Relaxed structures from a DFT study of a vacancy of O next to a vacancy of O in Si2N2O (Cmc21)

They can include metastable forms, forms that only their symmetry keeps from distorting, and reference structures, such as a clean host or a free molecule. Many lattices were held, and may come from another functional. Learned potentials proposed many of the starting structures, and made any amorphous part.

A supercell with the defect (64 N, 30 O and 64 Si atoms, charge -1, net moment 1 μB), relaxed in HSE06:
158
Lattice="4.4423 8.2515 -9.7118 -4.4423 -8.2515 -9.7118 -13.327 -2.7505 0" pbc="T T T"
N -1.77 -0.712 -18.699
Si -12.109 -3.524 -17.03
Si -10.57 -0.864 -17.02
Si -7.363 -0.838 -17.016
Si -1.218 -0.769 -17.034
O -8.959 -1.133 -16.859
N -2.271 -2.043 -16.254
N -11.464 -2.087 -16.213
N -6.45 -2.075 -16.244
N -6.921 0.661 -16.249
N -1.869 0.664 -16.21
Si -10.518 -4.66 -14.618
Si -7.327 -4.664 -14.584
Si -5.999 -1.92 -14.592
Si -2.799 -1.908 -14.621
Si -10.458 0.818 -14.577
Si -7.295 0.824 -14.577
Si -11.767 -1.925 -14.544
Si -1.56 0.829 -14.542
O -8.919 -4.353 -14.448
O -4.404 -1.624 -14.448
O -8.876 1.127 -14.352
O 0 1.163 -14.23
N -10.831 -6.175 -13.817
N -11.386 -3.43 -13.788
N -6.411 -3.417 -13.816
N -2.475 -3.417 -13.821
N -10.825 -0.683 -13.809
N -6.9 -0.674 -13.811
N -1.937 -0.675 -13.786
N -6.386 2.071 -13.813
N -2.502 2.07 -13.802
Si -2.867 -3.567 -12.155
Si -7.277 -6.354 -12.118
Si -10.441 -6.336 -12.146
Si -11.74 -3.583 -12.122
Si -6.026 -3.575 -12.149
Si -10.455 -0.824 -12.139
Si -7.299 -0.822 -12.145
Si -1.563 -0.823 -12.122
Si -6.015 1.936 -12.134
Si -2.872 1.93 -12.13
Si -1.581 4.678 -12.135
Si 1.573 4.682 -12.137
O -8.867 -6.673 -11.895
O -13.316 -3.898 -11.861
O -4.446 -3.872 -11.927
O -8.876 -1.138 -11.912
O -4.444 1.599 -11.894
O -0.005 4.352 -11.906
N -15.312 -7.58 -11.388
N -11.403 -7.563 -11.391
N -10.799 -4.824 -11.381
N -6.92 -4.828 -11.384
N -11.367 -2.07 -11.375
N -6.395 -2.07 -11.384
N -2.488 -2.069 -11.379
N -10.836 0.682 -11.384
N -6.933 0.685 -11.386
N -1.944 0.69 -11.374
N -6.383 3.444 -11.388
N -2.516 3.445 -11.375
N 1.942 6.191 -11.39
Si -16.551 -10.196 -9.698
Si -14.988 -7.48 -9.705
Si -11.796 -7.446 -9.717
Si -5.665 -7.445 -9.697
Si -10.428 -4.707 -9.707
Si -7.235 -4.734 -9.699
Si -11.744 -1.93 -9.705
Si -6.02 -1.925 -9.713
Si -2.869 -1.923 -9.711
Si -10.46 0.829 -9.713
Si -7.305 0.831 -9.715
Si -1.581 0.838 -9.701
Si -6.072 3.621 -9.697
Si -2.903 3.604 -9.702
Si -1.533 6.339 -9.711
Si 1.635 6.365 -9.7
O -13.39 -7.238 -9.459
O -4.445 -1.601 -9.481
O -8.883 1.131 -9.476
O 0.002 1.126 -9.454
O 0.044 6.675 -9.461
O -8.833 -4.509 -9.438
O -4.481 3.944 -9.449
N -11.368 -8.941 -8.963
N -10.887 -6.195 -8.958
N -11.329 -3.436 -8.958
N -6.393 -3.427 -8.954
N -2.502 -3.425 -8.952
N -10.837 -0.678 -8.955
N -6.931 -0.677 -8.957
N -1.959 -0.674 -8.953
N -6.403 2.082 -8.965
N -2.522 2.081 -8.959
N -7.119 4.789 -8.985
N -1.923 4.822 -8.962
N 1.969 4.831 -8.964
N -15.526 -8.944 -8.949
N -6.692 -6.197 -8.947
Si -10.424 -6.359 -7.306
Si -7.214 -6.373 -7.309
Si -11.732 -3.592 -7.29
Si -6.023 -3.582 -7.281
Si -2.871 -3.58 -7.281
Si -10.46 -0.826 -7.284
Si -7.308 -0.824 -7.286
Si -1.577 -0.823 -7.284
Si -2.895 1.946 -7.283
Si -6.086 1.985 -7.281
Si -1.542 4.693 -7.287
Si 1.65 4.736 -7.28
O -8.826 -6.666 -7.16
O -13.32 -3.878 -7.065
O -8.884 -1.145 -7.057
O -4.447 -3.881 -7.039
O -4.488 1.739 -7.022
O 0.052 4.495 -7.028
N -15.299 -7.586 -6.528
N -10.814 -4.847 -6.539
N -6.926 -4.839 -6.53
N -11.364 -2.083 -6.531
N -6.404 -2.076 -6.524
N -2.481 -2.075 -6.525
N -10.836 0.674 -6.526
N -6.932 0.677 -6.528
N -1.996 0.678 -6.532
N -2.432 3.429 -6.528
N -6.606 3.455 -6.54
Si -10.458 -4.676 -4.862
Si -7.311 -4.683 -4.863
Si -11.761 -1.926 -4.862
Si -6.024 -1.928 -4.853
Si -2.867 -1.926 -4.855
Si -10.46 0.82 -4.853
Si -7.307 0.827 -4.856
Si -1.598 0.837 -4.861
O -0.014 1.141 -4.656
O -8.884 -4.355 -4.626
O -4.446 -1.617 -4.627
O -8.883 1.133 -4.615
N -11.38 -3.434 -4.11
N -6.4 -3.433 -4.097
N -2.484 -3.432 -4.099
N -10.85 -0.683 -4.094
N -6.941 -0.683 -4.095
N -1.965 -0.671 -4.102
N -2.508 2.083 -4.097
Si -11.765 -3.576 -2.432
Si -10.507 -0.853 -2.406
Si -7.337 -0.83 -2.424
Si -1.567 -0.822 -2.43
O -13.33 -3.965 -2.233
O -8.914 -1.159 -2.185
N -11.467 -2.068 -1.664
N -6.383 -2.059 -1.669
N -1.865 0.689 -1.665
